Relaxed surfaces of HfGe7O16 (P2)

Miller indices refer to the conventional cell with roughly a = 7.3 Å, b = 7.3 Å, c = 7.3 Å, beta = 90.0°. A slab's termination, or an adsorbate's site, needn't be the most stable one. Unless it was free, the lattice is the bulk crystal's, which may come from another functional.

A (111) slab (21 Ge, 3 Hf and 48 O atoms), relaxed in r2SCAN with the first 24 atoms held:
72
Lattice="10.1697 0 0 -5.0897 8.8392 0 0 0 26.8332" pbc="T T F"
O 1.755 2.565 11.679
O -0.912 7.213 11.694
O 6.414 2.261 12.322
O 3.749 6.511 12.477
Ge 7.615 3.516 12.578
Hf 5.07 7.91 12.596
O 6.911 5.062 13.008
O 9.326 0.755 13.087
O 3.772 1.357 13.222
Ge 2.53 2.587 13.24
O 1.122 5.755 13.192
Ge -0.015 7.08 13.187
Ge 5.497 1.381 13.524
O 0.883 8.535 13.548
Ge 2.794 5.726 13.685
O -1.354 3.349 13.847
O 3.306 4.056 13.77
O -3.779 7.567 13.957
Ge -0.436 1.926 14.288
Ge -2.823 6.169 14.306
O 1.289 2.203 14.408
O -1.152 6.644 14.44
O 5.904 2.135 15.022
O 3.229 6.592 15.155
O 1.45 7.173 8.016
O -4.15 8.36 8.264
O -1.105 3.937 8.378
O 3.324 3.829 8.545
Hf 0.271 5.438 8.543
O 8.089 1.178 8.826
O 6.215 3.095 8.938
Ge 2.162 8.435 9.022
O -1.04 6.718 9.115
O 1.311 2.218 9.221
Ge 7.94 2.929 9.289
O 5.633 5.657 9.31
Ge 5.136 7.284 9.338
Ge 4.835 4.054 9.404
Ge 1.67 0.581 9.495
O 3.359 0.505 9.846
O 3.493 7.519 9.765
O 1.258 4.867 10.051
Ge 2.34 3.448 10.167
Ge -0.649 8.02 10.192
O 0.931 8.746 10.238
O -4.23 8.235 10.76
O 3.998 3.738 10.928
O -1.855 3.486 10.954
O 3.83 0.803 15.908
O -0.783 1.37 15.99
O 1.119 5.52 16.001
O -3.231 5.706 16.02
Hf 5.039 2.214 16.812
Ge 2.488 6.558 16.791
O 4.537 4.138 16.912
O 1.972 8.278 16.989
Ge 5.314 5.594 17.313
O 1.53 0.045 17.448
Ge 3.308 0.117 17.405
Ge 7.943 0.865 17.355
Ge 0.459 1.388 17.414
O 1.255 2.912 17.543
Ge 0.8 4.626 17.46
Ge -2.103 5.779 17.532
O 4.208 6.87 17.481
O 6.882 2.161 17.587
O -0.957 4.503 17.738
O -1.3 7.281 17.698
O 1.954 5.63 18.326
O 4.149 1.246 18.412
O 9.29 0.98 18.47
O 6.616 5.556 18.494

A (100) slab (28 Ge, 4 Hf and 64 O atoms), relaxed in r2SCAN:
96
Lattice="7.2214 0 0 0 14.3928 0 0 0 29.4559" pbc="T T F"
O 5.736 4.762 7.633
O 5.467 9.437 8.139
O 5.396 1.716 8.213
O 5.419 12.551 8.242
Ge 5.525 3.431 8.652
O 0.102 7.406 8.928
Ge 5.52 7.902 9.015
Ge 5.447 11.002 8.974
Hf 5.355 0.004 9.133
O 3.751 7.42 9.128
O 3.311 0.003 9.348
O 0.166 14.217 9.348
O 4.006 3.704 9.596
Ge 1.868 7.325 9.599
O 6.907 3.37 9.822
O 3.959 10.898 9.932
O 6.909 10.844 9.995
Ge 1.735 14.306 10.07
O 2.044 5.794 10.452
O 1.653 8.693 10.718
Ge 3.507 4.836 10.774
O 5.826 8.466 10.916
Ge 0.153 9.542 11.028
O 5.691 1.231 11.122
O 1.483 1.334 11.124
Ge 0.001 2.262 11.085
O 1.965 12.846 11.106
Ge 3.488 12.015 11.171
O 4.894 5.843 11.259
O 4.915 13.124 11.265
O 3.14 3.809 12.161
Ge 5.284 7.244 12.181
Ge 5.272 0.056 12.387
O 0.21 3.2 12.569
O 0.389 10.206 12.624
O 3.343 10.97 12.58
O 6.741 7.115 13.08
Ge 1.806 3.518 13.225
O 3.951 7.717 13.194
O 6.709 14.257 13.295
O 3.855 0.246 13.378
Ge 1.868 10.668 13.465
O 1.614 4.964 14.173
O 2.165 2.241 14.38
O 1.497 12.081 14.381
Hf 0.092 6.036 14.607
O 2.238 9.39 14.603
Ge 3.604 1.35 14.727
Ge 3.753 8.546 14.729
Hf 0.043 13.232 14.849
O 5.118 2.193 14.853
O 5.859 4.884 15.075
O 5.191 9.437 15.076
O 5.742 12.161 15.283
Ge 5.489 3.472 15.991
O 3.501 7.442 16.078
O 0.647 7.06 16.161
Ge 5.55 10.714 16.231
O 3.405 0.521 16.262
O 0.615 14.312 16.376
O 6.967 3.01 16.832
O 4.013 3.773 16.876
O 7.146 10.397 16.887
Ge 2.084 7.253 17.069
Ge 2.073 0.048 17.275
O 4.216 11.005 17.295
O 2.441 5.927 18.191
O 2.462 13.04 18.197
Ge 3.868 4.819 18.285
O 5.391 5.65 18.35
O 1.665 8.427 18.334
O 5.873 8.53 18.332
Ge 7.204 2.346 18.428
Ge 0.134 9.458 18.371
O 1.531 1.27 18.54
O 5.703 1.496 18.738
Ge 3.849 12.033 18.682
O 5.312 12.99 19.003
Ge 5.621 7.109 19.386
O 0.448 3.648 19.461
O 3.397 3.702 19.523
O 0.45 10.566 19.634
Ge 5.488 0.129 19.857
O 3.35 10.9 19.86
O 7.191 7.02 20.108
O 4.045 7.2 20.107
O 3.605 0.224 20.328
Hf 2.001 7.2 20.323
Ge 1.836 0.705 20.441
O 0.033 0.209 20.528
Ge 1.909 3.805 20.482
Ge 1.831 10.628 20.804
O 1.937 5.355 21.214
O 1.96 8.913 21.243
O 1.889 2.241 21.317
O 1.62 11.959 21.823

A (102) slab (28 Ge, 4 Hf and 64 O atoms), relaxed in r2SCAN with the first 36 atoms held:
96
Lattice="7.1964 0 0 0 16.0995 0 0 0 27.5908" pbc="T T F"
Hf 1.266 3.179 11.404
Ge 5.973 11.228 11.404
O 1.31 7.51 11.66
O 6.965 9.819 11.699
O 5.706 15.208 11.755
Ge 7.12 14.19 11.905
O 3.824 1.014 12.067
O 0.18 1.949 12.444
Ge 3.676 5.214 12.492
O 2.336 4.141 12.687
O 3.367 9.32 12.662
O 5.085 11.554 12.869
Ge 2.285 7.998 13.026
Ge 4.833 16.048 13.026
O 5.085 4.442 13.182
O 3.367 6.676 13.389
O 2.336 11.855 13.364
Ge 3.676 10.782 13.559
O 0.18 14.047 13.607
O 3.824 14.983 13.984
Ge 7.12 1.807 14.146
O 5.706 0.788 14.296
O 6.965 6.177 14.352
O 1.31 8.486 14.391
Ge 5.973 4.768 14.647
Hf 1.266 12.818 14.647
O 1.31 1.05 14.902
O 6.965 3.359 14.941
O 5.706 8.748 14.997
Ge 7.12 7.729 15.147
O 3.824 10.653 15.309
O 0.18 11.588 15.687
Ge 3.676 14.853 15.734
O 3.367 2.86 15.904
O 2.336 13.78 15.929
O 5.085 5.094 16.111
O 5.922 15.488 6.746
O 6.705 3.489 7.492
Ge 7.124 15.622 7.826
O 3.015 10.516 7.889
O 1.347 5.898 8.318
O 1.134 14.466 8.291
Ge 7.156 5.005 8.389
O 5.565 5.717 8.553
O 0.253 0.956 8.796
Ge 6.469 2.41 8.84
Hf 2.224 8.864 8.752
O 3.708 7.696 9.124
O 0.309 8.556 9.175
Ge 3.364 11.264 9.45
O 4.927 1.988 9.465
O 3.465 15.669 9.515
Ge 2.208 14.464 9.689
Ge 4.737 6.529 9.834
O 3.002 12.936 9.788
O 5.034 11.032 9.947
O 7.137 3.724 9.955
O 2.342 2.163 10.213
Ge 3.698 1.099 10.313
O 2.369 10.073 10.294
O 3.819 5.348 10.763
Ge 7.148 8.311 10.844
O 5.795 7.226 11.058
O 6.974 12.637 11.123
O 1.3 14.929 11.114
Ge 2.323 1.513 16.28
Ge 4.808 9.573 16.251
O 5.159 14.123 16.345
O 3.461 0.225 16.588
O 0.254 7.492 16.82
Ge 3.693 4.293 16.867
O 2.277 5.277 16.929
O 6.057 2.238 17.197
O 3.507 8.981 17.355
Ge 7.135 11.329 17.386
O 5.767 10.266 17.514
O 1.509 1.64 17.815
Ge 5.855 14.219 17.944
Hf 0.966 6.17 18.064
O 6.943 15.563 18.132
Ge 7.054 1.189 18.218
O 1.174 10.43 18.221
O 6.871 12.832 18.228
O 3.616 11.877 18.354
O 4.236 3.927 18.506
Ge 2.868 10.294 18.494
Ge 5.906 3.401 18.585
O 7.039 4.694 18.657
O 5.305 7.121 19.059
Ge 3.815 7.795 19.2
O 4.581 14.339 19.154
O 2.273 6.987 19.263
Ge 3.335 13.185 19.509
O 6.505 2.084 19.663
O 3.38 9.4 19.893
O 2.153 13.225 20.617

A (110) slab (21 Ge, 3 Hf and 48 O atoms), relaxed in r2SCAN with the first 24 atoms held:
72
Lattice="7.2214 0 0 0.0674 10.1996 0 0 0 28.7006" pbc="T T F"
O 3.322 1.197 12.633
O 3.457 6.262 12.6
Ge 0.101 4.273 12.688
Hf 0.135 9.351 12.71
O 0.493 5.962 12.946
O 0.46 1.024 13.042
O 1.612 3.519 13.17
O 1.71 8.384 13.257
O 5.812 3.795 13.444
Ge 1.925 1.827 13.48
Ge 2.007 6.694 13.467
O 5.781 8.809 13.68
Ge 5.499 3.493 15.138
O 2.271 1.566 15.176
O 2.287 6.407 15.168
O 5.153 1.797 15.406
Ge 5.484 8.606 15.371
O 5.204 6.906 15.666
O 4.101 4.342 15.765
O 4.034 9.475 15.799
O 6.964 3.933 15.939
Ge 3.712 0.994 15.982
Ge 3.746 6.03 16.046
O 6.998 9.13 16.101
Hf 0.266 3.723 7.329
O 1.451 2.283 7.374
O 1.403 5.195 7.583
O 3.196 0.051 7.991
O 2.798 7.682 7.995
O 5.383 9.075 8.256
O 0.364 0.071 8.39
Ge 1.844 0.943 8.491
O 6.09 3.556 8.567
O 0.075 7.301 8.579
Ge 1.639 6.593 8.654
Ge 3.848 8.747 8.989
Ge 6.847 8.903 9.121
O 2.163 1.789 10.017
O 4.535 7.26 9.982
Ge 5.531 3.425 10.261
O 1.978 6.034 10.261
O 5.065 1.76 10.485
O 4.179 4.442 10.563
O 3.485 9.538 10.571
O 7.024 9.061 10.826
Ge 3.505 1.045 10.901
Ge 3.642 6.093 10.865
O 7.018 3.922 11.006
O 3.314 1.122 17.705
Hf 0.035 4.632 17.741
O 3.147 6.182 17.699
Ge 7.247 9.741 17.707
O 0.101 1.265 17.92
O 5.334 4.207 18.077
O 1.686 3.601 18.19
O 0.118 6.521 18.236
O 5.665 9.284 18.336
O 1.402 8.972 18.49
Ge 1.013 2.256 19.064
Ge 3.544 0.698 19.398
Ge 3.509 5.855 19.388
Ge 0.902 7.535 19.414
Ge 5.169 3.365 19.579
O 6.982 3.374 19.805
O 4.915 6.769 19.843
Ge 5.353 8.433 19.838
O 4.87 1.705 19.949
O 2.038 1.319 20.103
O 3.852 4.338 20.248
O 2.134 6.605 20.213
O 3.935 9.397 20.272
O 6.959 8.252 20.564

A (011) slab (21 Ge, 3 Hf and 48 O atoms), relaxed in r2SCAN with the first 34 atoms held:
72
Lattice="7.2283 0 0 -0.0674 10.1947 0 0 0 30.5998" pbc="T T F"
Ge 0.034 1.659 11.819
O 0.4 0.002 12.217
O 1.425 2.62 12.261
O 3.472 4.467 12.597
O 2.232 8.048 12.578
O 5.871 2.098 12.782
O 6.943 5.611 12.905
O 4.996 7.511 13.114
O 3.795 10.179 13.111
Ge 3.614 8.491 13.56
Ge 4.84 1.211 13.885
Ge 5.897 6.34 14.072
Ge 3.648 4.135 14.304
O 3.824 2.428 14.629
O 4.992 5.089 14.881
O 5.73 0.36 15.095
O 3.434 8.036 15.246
O 2.303 4.709 15.259
O 6.896 7.143 15.261
O 1.565 10.019 15.629
O 0.352 2.731 15.775
Hf 0.067 0.859 16.131
Ge 1.399 3.895 16.508
Ge 2.456 8.806 16.475
Ge 0.034 6.739 16.917
O 0.4 5.082 17.315
O 1.425 7.7 17.358
O 2.3 2.933 17.676
O 3.472 9.546 17.695
O 5.871 7.178 17.879
O 7.011 0.496 18.002
O 5.063 2.396 18.211
O 3.862 5.064 18.208
Ge 3.681 3.377 18.657
O 3.939 5.275 8.065
O 4.773 10.148 8.272
O 5.212 2.704 8.388
O 6.608 6.6 8.816
Ge 4.936 6.471 8.927
Ge 4.318 3.954 9.178
Ge 5.559 1.245 9.311
O 3.95 7.718 9.625
Ge 3.857 9.461 9.669
O 7.055 1.8 10.066
O 3.195 3.037 10.122
O 2.173 9.691 10.069
O 5.133 5.113 10.315
O 1.443 5.049 10.618
O 4.804 0.421 10.704
Hf 7.02 5.989 10.924
O 0.108 7.878 10.943
Ge 2.342 3.832 11.44
Ge 1.302 8.991 11.441
Ge 4.84 6.284 19.009
Ge 5.889 1.142 19.155
Ge 3.518 9.182 19.392
O 3.743 7.489 19.659
O 1.107 4.047 19.94
O 4.835 0.029 19.985
O 5.641 5.486 20.312
O 2.012 9.55 20.281
O 3.635 3.197 20.407
O 6.971 1.537 20.489
O 0.918 7.061 20.945
Hf 0.207 5.313 21.11
Ge 0.971 0.535 21.221
Ge 2.095 3.335 21.263
O 2.002 1.718 21.925
Ge 1.786 8.243 21.894
O 0.487 9.442 22.293
O 1.409 4.4 22.476
O 3.185 8.023 22.702

A (10-1) slab (21 Ge, 3 Hf and 48 O atoms), relaxed in r2SCAN with the first 33 atoms held:
72
Lattice="7.1964 0 0 0 10.265 0 0 0 30.4401" pbc="T T F"
O 5.085 1.29 12.141
O 3.824 8.955 12.067
O 2.336 0.917 12.585
O 6.965 3.303 12.605
O 5.706 6.77 12.566
O 3.367 4.375 12.77
O 1.31 6.28 13.008
O 0.18 8.896 13.074
Ge 7.12 7.239 13.483
Hf 1.266 0.01 13.907
Ge 2.285 5.142 13.907
Ge 7.12 3.046 14.33
O 0.18 1.388 14.739
O 1.31 4.004 14.806
O 3.367 5.91 15.043
O 5.706 3.514 15.247
O 6.965 6.981 15.208
O 2.336 9.367 15.228
O 3.824 1.329 15.746
O 5.085 8.994 15.672
Ge 3.676 9.895 16.183
Ge 4.833 2.578 16.449
Ge 5.973 7.711 16.449
Ge 3.676 5.527 16.715
O 3.824 3.827 17.152
O 5.085 6.427 17.226
O 5.706 1.643 17.651
O 2.336 6.054 17.67
O 6.965 8.44 17.69
O 3.367 9.512 17.855
O 1.31 1.152 18.093
O 0.18 3.769 18.159
Ge 7.12 2.111 18.568
O 2.863 7.141 7.81
O 0.655 4.853 8.205
O 1.746 2.041 8.292
O 0.819 9.563 8.339
Ge 1.005 3.425 9.043
Hf 1.962 6.268 9.044
Ge 1.642 0.578 9.261
Ge 0.087 8.873 9.829
O 3.308 0.568 9.902
O 7.121 2.437 10.026
O 2.31 4.276 10.069
O 5.563 8.583 10.053
O 0.807 7.377 10.228
O 5.018 3.813 10.586
O 0.674 0.041 10.709
O 3.721 6.409 10.676
Ge 3.646 4.678 11.112
Ge 4.805 7.694 11.348
Ge 5.999 2.588 11.352
Ge 3.656 0.375 11.598
Hf 1.258 5.149 19.021
Ge 2.221 10.211 18.976
Ge 7.031 8.177 19.41
O 0.062 6.506 19.73
O 4.645 3.135 19.764
O 1.209 9.122 19.888
O 3.323 0.464 20.238
O 7 1.916 20.316
O 5.576 8.611 20.333
O 2.235 4.314 20.485
O 4.241 6.074 20.718
Ge 3.934 4.364 20.854
Ge 5.471 2.303 21.124
Ge 4.42 9.765 21.194
Ge 5.075 7.148 21.852
O 5.244 0.795 21.995
O 4.84 3.586 22.203
O 3.864 8.452 22.17
O 6.363 6.783 22.775
